Crystal record: BaSrSI2 (P1)

This crystal was derived from Sr2TeI2 (R-3m; itself a constructed crystal) by replacing Te by S, then replacing 50% of the Sr by Ba in an ordered pattern.

We optimised the atoms and lattice with plane-wave HSE06+D3 in VASP. For comparison we relaxed it with r2SCAN+D3(BJ) (our DFT code).

Computing times, on virtual CPUs of a shared AMD EPYC server
Method | k-points | One run
HSE06+D3 (VASP) | 2×2×2 | not given
r2SCAN+D3(BJ) (our DFT code) | 4×4×3 | 3 min on 2 CPUs
r2SCAN+D3(BJ) (our DFT code, second run) | 4×4×3 | 2.1 min on 2 CPUs
TM (VASP) | 4×4×3 | not given
B1WC (VASP) | 2×2×2 | not given
One run is the wall time to compute the 15-atom cell from scratch, at fixed geometry with those k-points, plus any analysis of its bands, orbitals and charges, which differs between methods. Semilocal runs correct the energies, forces and stresses of HSE06+D3 (VASP) for a coarse k-mesh, and a single run's time leaves them out.

Spin-orbit coupling is left out of the properties listed below, though the crystal holds I. The formation energy's elemental references include the I2 molecule and the S8 molecule. HSE06+D3 (VASP): In tests on layered crystals, this functional mostly had a layer's own lattice within 1%, but put the layers 2 to 3% too far apart. The HSE06+D3 k-mesh is coarse, which can put its gap about 0.05 eV off.

The crystal is triclinic (P1). Its primitive cell in fractional coordinates:
a, b, c = 8.011, 8.006, 11.277 Å; α, β, γ = 96.82°, 96.76°, 120.04°
Ba 0.2798 0.9474 0.8393
Ba 0.6124 0.6124 0.8408
Ba 0.3893 0.3894 0.1686
Sr 0.9515 0.284 0.8525
Sr 0.0509 0.7171 0.1518
Sr 0.7179 0.0514 0.1524
S 0.9962 0.0026 0.0031
S 0.3278 0.6666 0.003
S 0.6791 0.3339 0.0031
I 0.8002 0.7998 0.332
I 0.0896 0.4453 0.3332
I 0.4438 0.0883 0.3324
I 0.5739 0.9057 0.6628
I 0.8862 0.5345 0.663
I 0.2014 0.2216 0.662

Band gap (eV): HSE06+D3 gives 3.84, r2SCAN+D3(BJ) gives 3.23
Formation energy (eV/atom): r2SCAN+D3(BJ) gives −2.315
Volume per atom (Å³): HSE06+D3 gives 40.56, r2SCAN+D3(BJ) gives 39.91

In HSE06+D3 the gap is indirect; the valence edge is mainly I p and S p; the conduction edge is mainly Sr d and Ba d. The machine-learned potential PET-OMAD-S+D3(BJ) disagrees on the volume per atom, giving 36.22 Å³.

At 0 K, the machine-learned potential PET-OMAD-S+D3(BJ) finds no imaginary vibration in a supercell of 60 atoms. Its HSE06+D3 energy of mixing from Sr2SI2 and Ba2SI2 in the R-3m structure is +6 meV/atom.